Relaxed structures from a DFT study of the reaction Ni* + TaCl5(g) → [1 Ta in Ni's place, with 3 Cl adsorbed]* + NiCl2(g) at a top Ni atom (originally bonded to 5 O) on bare NiO(100)

They can include metastable forms and reference structures, such as a clean host or a free molecule. Learned potentials proposed many of the starting structures, and made any amorphous part.

A slab (Cl3Ni79O80Ta, net moment 2 μB), relaxed in r2SCAN+rVV10 with the first 64 atoms held:
163
Lattice="11.7531 0 0 2.9383 11.7208 0 0 0 27.5" pbc="T T F"
O 0 0.001 6
O 2.938 0.001 6
O 5.876 0.001 6
O 8.815 0.001 6
Ni 1.469 1.471 6.013
Ni 4.407 1.471 6.012
Ni 7.346 1.471 6.012
Ni 10.284 1.471 6.012
O 2.938 2.932 6
O 5.876 2.932 6
O 8.815 2.932 6
O 11.753 2.932 6
Ni 1.469 4.401 6.013
Ni 4.407 4.401 6.013
Ni 7.346 4.401 6.013
Ni 10.284 4.401 6.013
O 2.938 5.862 6
O 5.876 5.862 6
O 8.815 5.862 6
O 11.753 5.862 6
Ni 4.407 7.331 6.013
Ni 7.346 7.331 6.013
Ni 10.284 7.331 6.013
Ni 13.222 7.331 6.013
O 2.938 8.792 6
O 5.877 8.792 6
O 8.815 8.792 6
O 11.753 8.792 6
Ni 4.407 10.261 6.013
Ni 7.346 10.261 6.013
Ni 10.284 10.261 6.013
Ni 13.222 10.261 6.013
Ni 2.938 2.915 8.049
Ni 5.877 2.915 8.049
Ni 8.815 2.915 8.049
Ni 11.753 2.915 8.049
Ni 2.938 5.845 8.049
Ni 5.877 5.845 8.049
Ni 8.815 5.845 8.049
Ni 11.753 5.845 8.049
Ni 2.938 8.775 8.049
Ni 5.877 8.775 8.049
Ni 8.815 8.775 8.049
Ni 11.753 8.775 8.049
Ni 2.938 11.705 8.049
Ni 5.876 11.705 8.049
Ni 8.815 11.705 8.049
Ni 11.753 11.705 8.049
O 1.469 1.448 8.062
O 4.407 1.448 8.061
O 7.346 1.448 8.061
O 10.284 1.448 8.062
O 1.469 4.378 8.062
O 4.407 4.378 8.062
O 7.346 4.378 8.062
O 10.284 4.378 8.062
O 4.407 7.308 8.062
O 7.346 7.308 8.062
O 10.284 7.308 8.062
O 13.222 7.308 8.062
O 4.407 10.238 8.062
O 7.346 10.238 8.062
O 10.284 10.238 8.062
O 13.222 10.238 8.062
Ni 1.472 1.438 10.133
Ni 4.413 1.437 10.14
Ni 7.343 1.442 10.14
Ni 10.279 1.447 10.134
O 2.939 2.903 10.131
O 5.878 2.907 10.14
O 8.81 2.907 10.138
O 11.756 2.904 10.131
Ni 1.468 4.364 10.123
Ni 4.411 4.361 10.13
Ni 7.348 4.373 10.148
Ni 10.279 4.372 10.135
O 2.943 5.84 10.128
O 5.858 5.827 10.129
O 8.821 5.825 10.124
O 11.76 5.833 10.121
Ni 4.411 7.3 10.122
Ni 7.349 7.301 10.11
Ni 10.281 7.302 10.12
Ni 13.218 7.302 10.121
O 2.943 8.765 10.13
O 5.859 8.775 10.131
O 8.821 8.778 10.126
O 11.759 8.771 10.122
Ni 4.411 10.239 10.133
Ni 7.35 10.231 10.149
Ni 10.279 10.234 10.136
Ni 13.22 10.24 10.124
O 2.937 11.699 10.13
O 5.88 11.696 10.14
O 8.813 11.697 10.14
O 11.754 11.7 10.131
O 7.32 7.291 12.088
O 1.471 1.43 12.206
O 4.411 1.433 12.215
O 7.344 1.436 12.212
O 10.281 1.441 12.204
Ni 2.942 2.881 12.207
Ni 5.889 2.904 12.235
Ni 8.804 2.92 12.233
Ni 11.748 2.897 12.21
O 1.478 4.36 12.196
O 4.402 4.371 12.205
O 10.289 4.371 12.202
Ni 2.929 5.81 12.176
Ni 5.914 5.838 12.195
Ni 11.754 5.818 12.191
Ni 8.788 5.87 12.223
O 10.313 7.296 12.161
O 13.233 7.296 12.189
Ni 5.914 8.743 12.199
Ni 8.788 8.716 12.224
Ni 2.928 8.773 12.182
Ni 11.753 8.773 12.19
O 4.403 10.216 12.213
O 10.29 10.224 12.205
O 13.231 10.232 12.198
Ni 2.936 11.701 12.206
Ni 5.894 11.674 12.235
Ni 8.811 11.671 12.238
Ni 11.745 11.7 12.213
O 7.339 4.374 12.252
O 4.382 7.291 12.297
O 7.342 10.21 12.253
Ni 4.392 4.246 14.246
Ni 1.455 4.318 14.24
O 5.697 5.833 14.24
O 11.798 5.802 14.244
O 2.948 5.876 14.241
O 8.928 5.864 14.209
Ni 10.385 7.281 14.187
Ni 13.177 7.282 14.235
O 2.952 8.693 14.245
O 5.706 8.719 14.242
O 8.941 8.71 14.213
O 11.802 8.766 14.245
Ni 13.204 10.247 14.244
Ni 1.472 1.418 14.258
Ni 4.422 1.378 14.269
Ni 7.342 1.439 14.269
Ni 10.269 1.442 14.258
O 2.926 2.879 14.263
O 5.872 2.881 14.274
O 8.817 2.9 14.267
O 11.757 2.885 14.26
Ni 10.287 4.353 14.259
Ni 10.296 10.218 14.264
Ni 4.39 10.299 14.257
O 5.873 11.674 14.277
O 8.829 11.67 14.271
O 11.757 11.689 14.261
O 14.676 11.683 14.263
Ni 7.386 4.443 14.425
Ni 7.395 10.127 14.423
Ta 4.46 7.278 14.475
Ni 8.006 7.292 15.336
Cl 7.46 5.397 16.605
Cl 7.456 9.193 16.604
Cl 4.277 7.279 16.772

A slab (Cl3Ni79O80Ta, net moment 2 μB), relaxed in r2SCAN+rVV10 with the first 64 atoms held:
163
Lattice="11.7531 0 0 2.9383 11.7208 0 0 0 27.5" pbc="T T F"
O 0 0.001 6
O 2.938 0.001 6
O 5.876 0.001 6
O 8.815 0.001 6
Ni 1.469 1.471 6.013
Ni 4.407 1.471 6.012
Ni 7.346 1.471 6.012
Ni 10.284 1.471 6.012
O 2.938 2.932 6
O 5.876 2.932 6
O 8.815 2.932 6
O 11.753 2.932 6
Ni 1.469 4.401 6.013
Ni 4.407 4.401 6.013
Ni 7.346 4.401 6.013
Ni 10.284 4.401 6.013
O 2.938 5.862 6
O 5.876 5.862 6
O 8.815 5.862 6
O 11.753 5.862 6
Ni 4.407 7.331 6.013
Ni 7.346 7.331 6.013
Ni 10.284 7.331 6.013
Ni 13.222 7.331 6.013
O 2.938 8.792 6
O 5.877 8.792 6
O 8.815 8.792 6
O 11.753 8.792 6
Ni 4.407 10.261 6.013
Ni 7.346 10.261 6.013
Ni 10.284 10.261 6.013
Ni 13.222 10.261 6.013
Ni 2.938 2.915 8.049
Ni 5.877 2.915 8.049
Ni 8.815 2.915 8.049
Ni 11.753 2.915 8.049
Ni 2.938 5.845 8.049
Ni 5.877 5.845 8.049
Ni 8.815 5.845 8.049
Ni 11.753 5.845 8.049
Ni 2.938 8.775 8.049
Ni 5.877 8.775 8.049
Ni 8.815 8.775 8.049
Ni 11.753 8.775 8.049
Ni 2.938 11.705 8.049
Ni 5.876 11.705 8.049
Ni 8.815 11.705 8.049
Ni 11.753 11.705 8.049
O 1.469 1.448 8.062
O 4.407 1.448 8.061
O 7.346 1.448 8.061
O 10.284 1.448 8.062
O 1.469 4.378 8.062
O 4.407 4.378 8.062
O 7.346 4.378 8.062
O 10.284 4.378 8.062
O 4.407 7.308 8.062
O 7.346 7.308 8.062
O 10.284 7.308 8.062
O 13.222 7.308 8.062
O 4.407 10.238 8.062
O 7.346 10.238 8.062
O 10.284 10.238 8.062
O 13.222 10.238 8.062
Ni 1.463 1.444 10.129
Ni 4.41 1.443 10.127
Ni 7.348 1.433 10.133
Ni 10.287 1.436 10.139
O 2.94 2.907 10.128
O 5.883 2.909 10.124
O 8.811 2.899 10.127
O 11.747 2.906 10.128
Ni 1.465 4.366 10.133
Ni 4.407 4.363 10.123
Ni 7.35 4.368 10.125
Ni 10.281 4.367 10.122
O 2.94 5.843 10.123
O 5.872 5.842 10.127
O 8.81 5.836 10.123
O 11.755 5.841 10.111
Ni 4.405 7.303 10.127
Ni 7.352 7.306 10.125
Ni 10.282 7.311 10.128
Ni 13.219 7.309 10.144
O 5.87 8.765 10.124
O 8.814 8.771 10.129
O 11.758 8.771 10.141
Ni 4.401 10.235 10.144
Ni 7.351 10.238 10.135
Ni 10.287 10.231 10.141
Ni 13.224 10.23 10.145
O 2.936 11.69 10.139
O 5.873 11.694 10.113
O 8.818 11.697 10.134
O 11.758 11.692 10.137
O 2.943 8.763 10.152
O 7.35 1.426 12.205
O 10.288 1.421 12.212
O 1.452 1.451 12.186
O 4.421 1.458 12.185
Ni 2.925 2.908 12.216
Ni 5.886 2.888 12.2
Ni 8.816 2.882 12.207
Ni 11.75 2.91 12.219
O 10.255 4.349 12.176
O 1.469 4.359 12.214
O 4.42 4.371 12.19
O 7.342 4.365 12.198
Ni 2.917 5.813 12.165
Ni 5.885 5.819 12.178
Ni 8.817 5.828 12.198
Ni 11.744 5.825 12.157
O 7.339 7.288 12.194
O 10.264 7.315 12.185
O 13.241 7.305 12.249
Ni 11.763 8.745 12.246
Ni 2.939 8.757 12.241
Ni 5.888 8.783 12.17
Ni 8.807 8.782 12.223
O 7.349 10.225 12.218
O 10.296 10.226 12.217
O 13.242 10.207 12.239
Ni 2.954 11.681 12.245
Ni 5.876 11.698 12.162
Ni 8.808 11.682 12.231
Ni 11.761 11.678 12.224
O 4.408 7.293 12.291
O 4.393 10.205 12.252
O 2.942 0.086 14.102
O 11.629 5.811 14.096
Ni 4.411 1.435 14.244
Ni 1.466 1.474 14.243
Ni 4.413 4.265 14.232
Ni 7.368 4.313 14.242
Ni 10.267 4.336 14.236
O 5.844 5.848 14.242
O 8.786 5.801 14.247
O 3.086 5.866 14.166
Ni 7.427 7.283 14.239
Ni 10.259 7.285 14.239
O 5.831 8.61 14.171
Ni 7.352 1.397 14.259
Ni 10.295 1.414 14.269
O 2.93 2.922 14.258
O 5.894 2.89 14.257
O 8.807 2.868 14.258
O 11.732 2.889 14.263
O 11.77 8.741 14.294
O 8.806 8.757 14.271
Ni 10.275 10.202 14.274
Ni 13.223 10.211 14.286
O 2.949 11.666 14.294
O 8.825 11.69 14.269
O 11.769 11.66 14.269
Ni 1.4 4.409 14.421
O 3.025 8.667 14.38
Ni 7.301 10.297 14.432
Ni 13.087 7.143 14.455
Ta 4.41 7.288 14.518
Ni 4.546 10.364 14.454
Cl 13.095 5.669 16.465
Cl 6.072 10.343 16.47
Cl 4.57 7.129 16.789

A slab (Cl3Ni79O80Ta, net moment 2 μB), relaxed in r2SCAN+rVV10 with the first 64 atoms held:
163
Lattice="11.7531 0 0 2.9383 11.7208 0 0 0 27.5" pbc="T T F"
O 0 0.001 6
O 2.938 0.001 6
O 5.876 0.001 6
O 8.815 0.001 6
Ni 1.469 1.471 6.013
Ni 4.407 1.471 6.012
Ni 7.346 1.471 6.012
Ni 10.284 1.471 6.012
O 2.938 2.932 6
O 5.876 2.932 6
O 8.815 2.932 6
O 11.753 2.932 6
Ni 1.469 4.401 6.013
Ni 4.407 4.401 6.013
Ni 7.346 4.401 6.013
Ni 10.284 4.401 6.013
O 2.938 5.862 6
O 5.876 5.862 6
O 8.815 5.862 6
O 11.753 5.862 6
Ni 4.407 7.331 6.013
Ni 7.346 7.331 6.013
Ni 10.284 7.331 6.013
Ni 13.222 7.331 6.013
O 2.938 8.792 6
O 5.877 8.792 6
O 8.815 8.792 6
O 11.753 8.792 6
Ni 4.407 10.261 6.013
Ni 7.346 10.261 6.013
Ni 10.284 10.261 6.013
Ni 13.222 10.261 6.013
Ni 2.938 2.915 8.049
Ni 5.877 2.915 8.049
Ni 8.815 2.915 8.049
Ni 11.753 2.915 8.049
Ni 2.938 5.845 8.049
Ni 5.877 5.845 8.049
Ni 8.815 5.845 8.049
Ni 11.753 5.845 8.049
Ni 2.938 8.775 8.049
Ni 5.877 8.775 8.049
Ni 8.815 8.775 8.049
Ni 11.753 8.775 8.049
Ni 2.938 11.705 8.049
Ni 5.876 11.705 8.049
Ni 8.815 11.705 8.049
Ni 11.753 11.705 8.049
O 1.469 1.448 8.062
O 4.407 1.448 8.061
O 7.346 1.448 8.061
O 10.284 1.448 8.062
O 1.469 4.378 8.062
O 4.407 4.378 8.062
O 7.346 4.378 8.062
O 10.284 4.378 8.062
O 4.407 7.308 8.062
O 7.346 7.308 8.062
O 10.284 7.308 8.062
O 13.222 7.308 8.062
O 4.407 10.238 8.062
O 7.346 10.238 8.062
O 10.284 10.238 8.062
O 13.222 10.238 8.062
Ni 1.47 1.441 10.135
Ni 4.409 1.438 10.135
Ni 7.344 1.441 10.134
Ni 10.283 1.446 10.13
O 2.943 2.906 10.128
O 5.876 2.91 10.134
O 8.809 2.91 10.132
O 11.751 2.905 10.127
Ni 1.466 4.364 10.137
Ni 4.409 4.365 10.134
Ni 7.346 4.373 10.137
Ni 10.28 4.373 10.136
O 2.944 5.839 10.128
O 5.87 5.84 10.144
O 8.81 5.837 10.134
O 11.757 5.834 10.122
Ni 4.407 7.298 10.128
Ni 7.348 7.299 10.14
Ni 10.286 7.296 10.123
Ni 13.217 7.299 10.128
O 2.943 8.762 10.135
O 5.871 8.761 10.128
O 8.811 8.767 10.109
O 11.76 8.767 10.123
Ni 4.408 10.239 10.13
Ni 7.347 10.24 10.136
Ni 10.287 10.236 10.123
Ni 13.222 10.236 10.128
O 2.938 11.695 10.128
O 5.874 11.696 10.133
O 8.818 11.698 10.129
O 11.758 11.699 10.124
O 1.47 1.419 12.204
O 4.42 1.427 12.199
O 7.345 1.439 12.204
O 10.276 1.434 12.192
Ni 2.932 2.889 12.207
Ni 5.878 2.894 12.218
Ni 8.812 2.906 12.217
Ni 11.753 2.903 12.211
O 1.473 4.356 12.215
O 4.42 4.38 12.224
O 7.33 4.382 12.22
O 10.266 4.369 12.205
Ni 2.919 5.798 12.177
Ni 5.887 5.834 12.217
Ni 8.808 5.846 12.234
Ni 11.754 5.808 12.205
O 7.326 7.285 12.238
O 10.3 7.288 12.168
O 13.236 7.297 12.208
Ni 2.93 8.759 12.192
Ni 5.894 8.767 12.177
Ni 8.821 8.762 12.156
Ni 11.754 8.76 12.2
O 4.396 10.214 12.208
O 7.339 10.226 12.219
O 10.308 10.241 12.177
O 13.235 10.221 12.202
Ni 2.936 11.701 12.208
Ni 5.891 11.682 12.232
Ni 8.814 11.677 12.226
Ni 11.755 11.699 12.205
O 4.397 7.282 12.297
O 8.931 8.764 14.096
O 2.969 2.83 14.207
O 11.71 2.851 14.215
O 11.711 5.836 14.213
O 3.011 5.898 14.208
Ni 10.293 7.282 14.225
O 5.72 8.691 14.182
O 11.787 8.762 14.244
Ni 10.306 10.221 14.239
Ni 13.203 10.24 14.249
Ni 1.469 1.444 14.273
Ni 4.412 1.384 14.258
Ni 7.347 1.42 14.26
Ni 10.279 1.431 14.252
O 5.89 2.904 14.266
O 8.802 2.897 14.26
Ni 4.373 4.241 14.274
Ni 7.369 4.347 14.265
Ni 10.288 4.353 14.274
O 8.789 5.832 14.279
O 5.798 5.892 14.336
Ni 13.127 7.245 14.262
O 2.968 8.687 14.273
Ni 4.408 10.305 14.253
O 2.929 11.669 14.261
O 5.882 11.663 14.275
O 8.838 11.682 14.265
O 11.762 11.686 14.255
Ni 1.422 4.296 14.441
Ni 7.415 10.175 14.43
Ta 4.394 7.27 14.533
Ni 7.477 7.435 14.454
Cl 7.464 8.923 16.467
Cl 1.574 4.4 16.649
Cl 4.267 7.3 16.808

A slab (Cl3Ni79O80Ta, net moment 2 μB), relaxed in r2SCAN+rVV10 with the first 64 atoms held:
163
Lattice="11.7531 0 0 2.9383 11.7208 0 0 0 27.5" pbc="T T F"
O 0 0.001 6
O 2.938 0.001 6
O 5.876 0.001 6
O 8.815 0.001 6
Ni 1.469 1.471 6.013
Ni 4.407 1.471 6.012
Ni 7.346 1.471 6.012
Ni 10.284 1.471 6.012
O 2.938 2.932 6
O 5.876 2.932 6
O 8.815 2.932 6
O 11.753 2.932 6
Ni 1.469 4.401 6.013
Ni 4.407 4.401 6.013
Ni 7.346 4.401 6.013
Ni 10.284 4.401 6.013
O 2.938 5.862 6
O 5.876 5.862 6
O 8.815 5.862 6
O 11.753 5.862 6
Ni 4.407 7.331 6.013
Ni 7.346 7.331 6.013
Ni 10.284 7.331 6.013
Ni 13.222 7.331 6.013
O 2.938 8.792 6
O 5.877 8.792 6
O 8.815 8.792 6
O 11.753 8.792 6
Ni 4.407 10.261 6.013
Ni 7.346 10.261 6.013
Ni 10.284 10.261 6.013
Ni 13.222 10.261 6.013
Ni 2.938 2.915 8.049
Ni 5.877 2.915 8.049
Ni 8.815 2.915 8.049
Ni 11.753 2.915 8.049
Ni 2.938 5.845 8.049
Ni 5.877 5.845 8.049
Ni 8.815 5.845 8.049
Ni 11.753 5.845 8.049
Ni 2.938 8.775 8.049
Ni 5.877 8.775 8.049
Ni 8.815 8.775 8.049
Ni 11.753 8.775 8.049
Ni 2.938 11.705 8.049
Ni 5.876 11.705 8.049
Ni 8.815 11.705 8.049
Ni 11.753 11.705 8.049
O 1.469 1.448 8.062
O 4.407 1.448 8.061
O 7.346 1.448 8.061
O 10.284 1.448 8.062
O 1.469 4.378 8.062
O 4.407 4.378 8.062
O 7.346 4.378 8.062
O 10.284 4.378 8.062
O 4.407 7.308 8.062
O 7.346 7.308 8.062
O 10.284 7.308 8.062
O 13.222 7.308 8.062
O 4.407 10.238 8.062
O 7.346 10.238 8.062
O 10.284 10.238 8.062
O 13.222 10.238 8.062
Ni 1.463 1.443 10.134
Ni 4.405 1.442 10.127
Ni 7.353 1.438 10.131
Ni 10.286 1.442 10.137
O 2.934 2.908 10.133
O 5.877 2.904 10.128
O 8.819 2.908 10.134
O 11.757 2.908 10.137
Ni 1.463 4.378 10.138
Ni 4.406 4.363 10.128
Ni 7.35 4.364 10.122
Ni 10.292 4.378 10.143
O 2.958 5.827 10.131
O 5.871 5.839 10.128
O 8.81 5.835 10.124
O 11.745 5.826 10.138
Ni 4.403 7.299 10.12
Ni 7.35 7.301 10.123
Ni 10.288 7.301 10.139
Ni 13.216 7.3 10.112
O 2.956 8.773 10.13
O 5.869 8.761 10.135
O 8.809 8.767 10.124
O 11.746 8.777 10.13
Ni 4.404 10.238 10.132
Ni 7.346 10.235 10.124
Ni 10.288 10.231 10.135
Ni 13.218 10.231 10.145
O 2.937 11.697 10.136
O 5.875 11.699 10.13
O 8.811 11.7 10.129
O 11.757 11.699 10.136
O 13.25 7.293 12.088
O 1.468 1.439 12.206
O 4.404 1.439 12.201
O 7.351 1.436 12.2
O 10.291 1.44 12.208
Ni 2.932 2.9 12.212
Ni 5.882 2.883 12.201
Ni 8.832 2.899 12.216
Ni 11.754 2.912 12.223
O 1.482 4.38 12.22
O 4.406 4.372 12.206
O 7.336 4.353 12.191
O 10.303 4.377 12.223
Ni 2.902 5.844 12.2
Ni 5.889 5.806 12.177
Ni 8.82 5.817 12.193
O 7.324 7.293 12.19
O 10.26 7.286 12.211
Ni 2.897 8.748 12.194
Ni 11.775 8.713 12.225
Ni 5.88 8.764 12.191
Ni 8.815 8.765 12.196
O 4.411 10.212 12.212
O 7.324 10.231 12.194
O 10.273 10.233 12.197
O 13.23 10.22 12.236
Ni 5.87 11.699 12.204
Ni 8.817 11.69 12.204
Ni 11.761 11.673 12.228
Ni 14.679 11.683 12.228
Ni 11.787 5.891 12.274
O 4.418 7.272 12.311
Ni 4.443 4.249 14.242
Ni 7.374 4.307 14.237
O 8.756 5.77 14.211
O 5.853 5.87 14.243
Ni 7.393 7.27 14.241
O 3.115 8.716 14.229
O 8.735 8.781 14.214
O 11.625 8.8 14.191
Ni 7.348 10.233 14.241
Ni 1.458 1.438 14.259
Ni 4.408 1.409 14.252
Ni 7.363 1.403 14.252
Ni 10.289 1.412 14.262
O 2.936 2.887 14.264
O 5.895 2.873 14.259
O 8.831 2.885 14.258
O 11.765 2.904 14.268
Ni 1.461 4.378 14.263
Ni 10.299 4.379 14.287
O 3.087 5.789 14.305
O 11.799 5.816 14.321
Ni 10.156 7.278 14.315
O 5.846 8.667 14.264
Ni 10.252 10.224 14.26
Ni 4.419 10.298 14.258
O 2.946 11.689 14.265
O 5.882 11.681 14.263
O 8.8 11.687 14.252
O 11.748 11.693 14.258
Ni 13.183 10.168 14.396
Ta 4.327 7.262 14.474
Ni 12.369 7.487 15.443
Cl 10.446 7.175 16.64
Cl 13.204 9.313 16.593
Cl 4.478 7.246 16.784

A slab (Cl3Ni79O80Ta, net moment 2 μB), relaxed in r2SCAN+rVV10 with the first 64 atoms held:
163
Lattice="11.7531 0 0 2.9383 11.7208 0 0 0 27.5" pbc="T T F"
O 0 0.001 6
O 2.938 0.001 6
O 5.876 0.001 6
O 8.815 0.001 6
Ni 1.469 1.471 6.013
Ni 4.407 1.471 6.012
Ni 7.346 1.471 6.012
Ni 10.284 1.471 6.012
O 2.938 2.932 6
O 5.876 2.932 6
O 8.815 2.932 6
O 11.753 2.932 6
Ni 1.469 4.401 6.013
Ni 4.407 4.401 6.013
Ni 7.346 4.401 6.013
Ni 10.284 4.401 6.013
O 2.938 5.862 6
O 5.876 5.862 6
O 8.815 5.862 6
O 11.753 5.862 6
Ni 4.407 7.331 6.013
Ni 7.346 7.331 6.013
Ni 10.284 7.331 6.013
Ni 13.222 7.331 6.013
O 2.938 8.792 6
O 5.877 8.792 6
O 8.815 8.792 6
O 11.753 8.792 6
Ni 4.407 10.261 6.013
Ni 7.346 10.261 6.013
Ni 10.284 10.261 6.013
Ni 13.222 10.261 6.013
Ni 2.938 2.915 8.049
Ni 5.877 2.915 8.049
Ni 8.815 2.915 8.049
Ni 11.753 2.915 8.049
Ni 2.938 5.845 8.049
Ni 5.877 5.845 8.049
Ni 8.815 5.845 8.049
Ni 11.753 5.845 8.049
Ni 2.938 8.775 8.049
Ni 5.877 8.775 8.049
Ni 8.815 8.775 8.049
Ni 11.753 8.775 8.049
Ni 2.938 11.705 8.049
Ni 5.876 11.705 8.049
Ni 8.815 11.705 8.049
Ni 11.753 11.705 8.049
O 1.469 1.448 8.062
O 4.407 1.448 8.061
O 7.346 1.448 8.061
O 10.284 1.448 8.062
O 1.469 4.378 8.062
O 4.407 4.378 8.062
O 7.346 4.378 8.062
O 10.284 4.378 8.062
O 4.407 7.308 8.062
O 7.346 7.308 8.062
O 10.284 7.308 8.062
O 13.222 7.308 8.062
O 4.407 10.238 8.062
O 7.346 10.238 8.062
O 10.284 10.238 8.062
O 13.222 10.238 8.062
Ni 1.468 1.441 10.129
Ni 4.407 1.44 10.13
Ni 7.346 1.439 10.129
Ni 10.285 1.441 10.131
O 2.939 2.909 10.131
O 5.876 2.91 10.129
O 8.813 2.906 10.126
O 11.753 2.907 10.128
Ni 1.468 4.37 10.129
Ni 4.406 4.366 10.129
Ni 7.348 4.37 10.128
Ni 10.282 4.372 10.127
O 2.944 5.841 10.137
O 5.87 5.842 10.134
O 8.809 5.837 10.129
O 11.757 5.836 10.123
Ni 4.406 7.301 10.131
Ni 7.35 7.304 10.131
Ni 10.283 7.304 10.131
Ni 13.219 7.304 10.143
O 2.946 8.762 10.144
O 5.868 8.76 10.135
O 8.812 8.766 10.126
O 11.758 8.767 10.127
Ni 4.407 10.235 10.136
Ni 7.348 10.235 10.139
Ni 10.284 10.233 10.129
Ni 13.223 10.232 10.134
O 2.938 11.693 10.132
O 5.874 11.695 10.128
O 8.814 11.7 10.126
O 11.759 11.696 10.129
O 1.461 1.44 12.191
O 4.409 1.449 12.202
O 7.352 1.442 12.19
O 10.287 1.433 12.199
Ni 2.935 2.893 12.211
Ni 5.881 2.89 12.207
Ni 8.816 2.895 12.206
Ni 11.749 2.9 12.208
O 1.481 4.364 12.207
O 4.41 4.376 12.207
O 7.336 4.373 12.205
O 10.271 4.354 12.185
Ni 2.921 5.825 12.199
Ni 5.882 5.823 12.191
Ni 8.819 5.832 12.211
Ni 11.751 5.831 12.193
O 7.332 7.288 12.21
O 10.279 7.288 12.193
O 13.242 7.292 12.238
Ni 2.929 8.752 12.216
Ni 5.891 8.77 12.192
Ni 8.819 8.771 12.209
Ni 11.753 8.755 12.204
O 4.4 10.207 12.225
O 7.34 10.218 12.218
O 10.288 10.237 12.186
O 13.242 10.22 12.213
Ni 2.94 11.688 12.216
Ni 5.886 11.688 12.204
Ni 8.81 11.685 12.209
Ni 11.754 11.687 12.21
O 4.399 7.279 12.314
O 2.91 0.012 14.2
Ni 1.464 1.434 14.25
Ni 7.354 1.411 14.249
Ni 4.416 4.257 14.245
Ni 7.373 4.323 14.249
Ni 10.276 4.343 14.247
O 11.714 5.756 14.177
O 5.792 8.637 14.219
O 8.852 8.722 14.213
O 11.724 8.807 14.191
O 8.85 11.719 14.215
O 11.766 11.686 14.248
Ni 4.411 1.393 14.269
Ni 10.284 1.418 14.255
O 2.927 2.903 14.256
O 5.889 2.896 14.257
O 8.815 2.882 14.254
O 11.749 2.878 14.251
Ni 1.43 4.342 14.263
O 3.038 5.843 14.274
O 8.795 5.807 14.255
O 5.826 5.874 14.262
Ni 7.437 7.31 14.269
Ni 10.302 7.285 14.275
O 3.045 8.705 14.309
Ni 10.266 10.219 14.259
Ni 13.19 10.223 14.27
Ni 4.449 10.308 14.287
O 2.928 11.662 14.263
Ni 7.39 10.267 14.439
Ni 13.06 7.28 14.457
Ta 4.387 7.278 14.562
Cl 7.185 10.197 16.64
Cl 12.818 7.226 16.658
Cl 4.61 7.249 16.82
